Relaxed structures from a DFT study of the reaction PH3(g) → PH2* + H* (dissociative adsorption; PH2 goes to the Si atom and H to the C atom) at an atom of a step's edge and the lower terrace's nearest (bare C and bare Si) on otherwise H-covered 4H-SiC(0001) with bilayer steps

They can include metastable forms and reference structures, such as a clean host or a free molecule. Learned potentials proposed many of the starting structures, and made any amorphous part.

A slab (C80H65PSi80), relaxed in r2SCAN+rVV10 with the first 96 atoms held:
226
Lattice="12.2996 0 0 0 21.3035 0 0 0 22.5" pbc="T T F"
H 0 1.775 6
H 3.075 1.775 6
H 6.15 1.775 6
H 9.225 1.775 6
H 1.537 4.438 6
H 4.612 4.438 6
H 7.687 4.438 6
H 10.762 4.438 6
H 0 7.101 6
H 3.075 7.101 6
H 6.15 7.101 6
H 9.225 7.101 6
H 1.537 9.764 6
H 4.612 9.764 6
H 7.687 9.764 6
H 10.762 9.764 6
H 0 12.427 6
H 3.075 12.427 6
H 6.15 12.427 6
H 9.225 12.427 6
H 1.537 15.09 6
H 4.612 15.09 6
H 7.687 15.09 6
H 10.762 15.09 6
H 0 17.753 6
H 3.075 17.753 6
H 6.15 17.753 6
H 9.225 17.753 6
H 1.537 20.416 6
H 4.612 20.416 6
H 7.687 20.416 6
H 10.762 20.416 6
C 0 1.775 7.08
C 3.075 1.775 7.08
C 6.15 1.775 7.08
C 9.225 1.775 7.08
C 1.537 4.438 7.08
C 4.612 4.438 7.08
C 7.687 4.438 7.08
C 10.762 4.438 7.08
C 0 7.101 7.08
C 3.075 7.101 7.08
C 6.15 7.101 7.08
C 9.225 7.101 7.08
C 1.537 9.764 7.08
C 4.612 9.764 7.08
C 7.687 9.764 7.08
C 10.762 9.764 7.08
C 0 12.427 7.08
C 3.075 12.427 7.08
C 6.15 12.427 7.08
C 9.225 12.427 7.08
C 1.537 15.09 7.08
C 4.612 15.09 7.08
C 7.687 15.09 7.08
C 10.762 15.09 7.08
C 0 17.753 7.08
C 3.075 17.753 7.08
C 6.15 17.753 7.08
C 9.225 17.753 7.08
C 1.537 20.416 7.08
C 4.612 20.416 7.08
C 7.687 20.416 7.08
C 10.762 20.416 7.08
Si 0 0 7.707
Si 3.075 0 7.707
Si 6.15 0 7.707
Si 9.225 0 7.707
Si 1.537 2.663 7.707
Si 4.612 2.663 7.707
Si 7.687 2.663 7.707
Si 10.762 2.663 7.707
Si 0 5.326 7.707
Si 3.075 5.326 7.707
Si 6.15 5.326 7.707
Si 9.225 5.326 7.707
Si 1.537 7.989 7.707
Si 4.612 7.989 7.707
Si 7.687 7.989 7.707
Si 10.762 7.989 7.707
Si 0 10.652 7.707
Si 3.075 10.652 7.707
Si 6.15 10.652 7.707
Si 9.225 10.652 7.707
Si 1.537 13.315 7.707
Si 4.612 13.315 7.707
Si 7.687 13.315 7.707
Si 10.762 13.315 7.707
Si 0 15.978 7.707
Si 3.075 15.978 7.707
Si 6.15 15.978 7.707
Si 9.225 15.978 7.707
Si 1.537 18.641 7.707
Si 4.612 18.641 7.707
Si 7.687 18.641 7.707
Si 10.762 18.641 7.707
C -0.001 0.007 9.546
C 3.074 0.007 9.546
C 6.149 0.008 9.546
C 9.223 0.007 9.546
C 10.76 2.65 9.578
C 1.535 2.651 9.578
C 4.61 2.652 9.578
C 7.685 2.652 9.579
C 3.071 5.301 9.6
C 6.147 5.303 9.601
C 9.221 5.299 9.6
C 12.296 5.296 9.599
C 1.532 7.966 9.597
C 4.607 7.973 9.586
C 7.683 7.972 9.6
C 10.758 7.969 9.601
C 3.066 10.635 9.608
C 6.148 10.643 9.599
C 9.223 10.647 9.606
C 12.293 10.645 9.606
C 1.552 13.318 9.63
C 4.625 13.316 9.617
C 7.698 13.325 9.585
C 10.77 13.323 9.597
C 0.001 15.995 9.597
C 3.078 15.995 9.601
C 6.153 15.994 9.601
C 9.227 15.995 9.601
C 1.538 18.677 9.65
C 4.613 18.677 9.65
C 7.688 18.677 9.65
C 10.762 18.677 9.65
Si 3.095 12.394 10.142
Si 3.074 1.762 10.172
Si 6.147 1.762 10.173
Si 9.221 1.761 10.173
Si 12.298 1.76 10.172
Si 1.536 4.405 10.231
Si 4.609 4.409 10.232
Si 7.681 4.408 10.233
Si 10.757 4.403 10.23
Si 3.079 7.074 10.239
Si 6.137 7.079 10.242
Si 9.215 7.069 10.235
Si 12.294 7.063 10.233
Si 1.521 9.73 10.24
Si 7.679 9.743 10.246
Si 10.752 9.74 10.247
Si 6.184 12.408 10.199
Si 9.229 12.424 10.202
Si 12.293 12.417 10.21
Si 1.536 15.117 10.212
Si 4.619 15.112 10.207
Si 7.693 15.098 10.211
Si 10.763 15.101 10.214
Si 0 17.777 10.244
Si 3.076 17.78 10.244
Si 6.151 17.777 10.245
Si 9.225 17.775 10.245
Si 4.613 9.743 10.3
Si 1.537 20.503 10.261
Si 4.612 20.503 10.261
Si 7.686 20.502 10.261
Si 10.761 20.502 10.26
H 0.006 12.46 11.706
H 6.252 12.48 11.683
H 9.226 12.475 11.694
H 1.521 15.137 11.703
H 4.617 15.107 11.701
H 7.685 15.085 11.703
H 10.77 15.095 11.705
H 0.001 17.728 11.735
H 3.076 17.729 11.736
H 6.149 17.73 11.736
H 9.225 17.734 11.737
C 3.072 1.594 12.048
C 6.146 1.595 12.049
C 9.219 1.592 12.049
C 12.295 1.591 12.048
C 1.531 4.298 12.117
C 4.606 4.307 12.118
C 7.678 4.306 12.119
C 10.753 4.294 12.116
C 3.058 7.01 12.123
C 6.136 7.027 12.125
C 9.211 6.998 12.12
C 12.284 6.98 12.116
C 1.502 9.621 12.102
C 10.746 9.631 12.119
C 4.574 9.722 12.105
C 7.67 9.654 12.114
Si 1.535 0.529 12.35
Si 4.609 0.53 12.35
Si 7.682 0.529 12.349
Si 10.757 0.528 12.349
H 1.398 10.632 12.51
H 10.754 10.644 12.546
H 7.694 10.675 12.522
P 3.372 12.489 12.508
Si 3.071 3.376 12.719
Si 6.141 3.379 12.719
Si 9.213 3.374 12.719
Si 12.294 3.371 12.719
Si 1.535 6.097 12.734
Si 4.602 6.115 12.732
Si 7.662 6.111 12.735
Si 10.745 6.086 12.733
Si 12.28 8.748 12.741
Si 3.109 8.832 12.724
Si 9.195 8.776 12.748
Si 6.068 8.864 12.734
H 4.692 12.686 12.916
H 2.786 13.714 12.922
H 2.797 11.616 13.43
H 1.535 21.205 13.698
H 4.609 21.205 13.698
H 7.682 21.205 13.698
H 10.758 21.205 13.698
H 3.07 3.354 14.209
H 6.142 3.354 14.209
H 9.217 3.353 14.21
H 12.291 3.352 14.209
H 1.52 6.095 14.225
H 4.6 6.101 14.224
H 7.677 6.104 14.226
H 10.749 6.093 14.224
H 3.05 8.809 14.219
H 6.116 8.811 14.227
H 9.207 8.78 14.238
H 12.289 8.765 14.232
